Relaxed surfaces of WCo (P63/mmc)

Miller indices refer to the conventional cell with roughly a = 4.8 Å, c = 7.8 Å. A slab's termination, or an adsorbate's site, needn't be the most stable one. Unless it was free, the lattice is the bulk crystal's, which may come from another functional.

A (11-21) slab (30 Co and 30 W atoms, net moment 5.5 μB), relaxed in r2SCAN with the first 21 atoms held:
60
Lattice="8.3469 0 0 4.1734 8.0808 0 0 0 26.3558" pbc="T T F"
W 6.956 0.98 11.283
W 4.173 1.526 11.453
W 1.391 2.071 11.623
Co 5.635 3.366 12.028
Co 4.904 7.425 11.97
Co 9.078 7.389 12.086
W 9.738 4.661 12.433
W 4.173 5.207 12.603
W 6.956 5.753 12.773
Co 7.616 3.025 13.12
Co 3.443 2.989 13.236
Co 11.059 7.047 13.178
W 2.782 0.262 13.582
W 8.347 0.807 13.753
W 5.565 1.353 13.923
Co 1.461 2.648 14.328
Co 9.078 6.706 14.27
Co 4.904 6.67 14.386
W 5.565 3.943 14.732
W 8.347 4.488 14.903
W 2.782 5.034 15.073
Co 1.113 0.655 7.391
W 4.297 6.474 8.045
W 9.875 6.079 8.264
W 6.891 7.185 8.391
Co 7.292 4.517 8.46
Co 6.916 0.285 8.622
Co 3.619 4.198 8.586
W 8.287 2.224 9
W 2.715 1.722 9.114
W 5.558 2.688 9.429
Co 4.809 0.153 9.454
Co 9.816 3.99 9.529
Co 0.689 0.015 9.767
W 5.511 5.41 10.17
W 8.344 5.883 10.291
W 11.142 6.455 10.502
Co 3.407 3.758 10.815
Co 7.66 3.649 10.873
Co 6.891 7.746 10.905
Co 6.874 6.333 15.442
Co 3.452 2.358 15.491
Co 7.602 2.261 15.56
W 11.143 7.665 15.869
W 4.171 0.096 16.016
W 1.347 0.627 16.219
Co 4.822 5.989 16.602
Co 5.604 2.047 16.721
W 9.731 3.311 17.009
Co 8.865 5.85 16.964
W 6.881 4.276 17.242
W 4.096 3.823 17.363
Co 10.972 5.685 17.709
Co 7.649 1.803 17.838
Co 3.47 1.468 17.92
W 6.805 7.012 17.986
W 9.836 8.043 18.122
W 4.159 7.447 18.402
Co 1.389 1.258 18.752
Co 5.343 5.286 19.03

A (11-23) slab (36 Co and 36 W atoms, net moment 7 μB), relaxed in r2SCAN with the first 29 atoms held:
72
Lattice="8.3469 0 0 4.1734 10.571 0 0 0 25.2444" pbc="T T F"
W 6.956 4.397 10.838
Co 4.904 6.253 10.842
Co 1.461 0.926 10.886
Co 9.078 6.17 10.931
W 11.129 8.025 10.935
W 8.347 8.442 11.326
Co 3.443 0.143 11.721
W 5.565 8.859 11.717
Co 7.616 0.06 11.81
W 5.565 1.916 11.814
Co 2.712 5.387 11.765
W 8.347 2.333 12.205
W 2.782 2.75 12.596
Co 9.078 4.605 12.6
Co 9.808 9.849 12.644
Co 4.904 4.522 12.689
W 6.956 6.377 12.693
W 4.173 6.794 13.084
Co 6.885 3.74 13.523
W 9.738 7.211 13.475
Co 11.79 9.067 13.479
W 1.391 0.268 13.572
Co 7.616 8.984 13.568
W 4.173 0.685 13.963
W 6.956 1.102 14.354
Co 9.078 2.874 14.447
Co 4.904 2.957 14.358
Co 5.635 8.201 14.403
W 2.782 4.73 14.451
Co 9.205 9.439 7.203
Co 9.687 3.854 7.308
W 6.804 0.585 7.817
W 3.982 0.969 7.798
Co 7.647 3.171 8.139
Co 3.444 3.481 8.097
Co 11.083 8.489 8.32
W 1.396 1.563 8.382
W 5.685 5.005 8.615
W 8.482 5.488 8.606
Co 4.898 7.621 8.901
Co 8.966 7.886 8.949
Co 5.551 2.479 8.967
W 2.772 6.008 9.122
W 7.001 9.672 9.25
W 4.266 9.973 9.475
Co 6.916 6.99 9.873
Co 3.47 1.683 10.011
Co 7.576 1.747 9.973
W 9.75 10.456 9.976
W 9.702 3.594 10.111
W 4.139 3.95 10.441
W 8.311 5.177 14.879
W 5.513 5.533 15.181
Co 3.376 7.369 15.304
Co 7.663 7.448 15.278
W 9.747 9.247 15.308
Co 2.766 2.165 15.436
W 4.259 9.716 15.823
W 6.993 10.043 16.033
W 6.955 3.072 16.128
Co 4.8 1.27 16.351
Co 0.732 1.49 16.373
Co 9.722 6.62 16.378
W 9.875 4.133 16.645
W 4.357 3.711 16.671
W 5.542 7.623 16.879
Co 6.901 0.62 16.982
Co 7.27 5.647 17.128
Co 3.579 5.972 17.109
W 8.132 8.159 17.48
W 10.921 8.545 17.48
Co 9.159 10.268 18.086
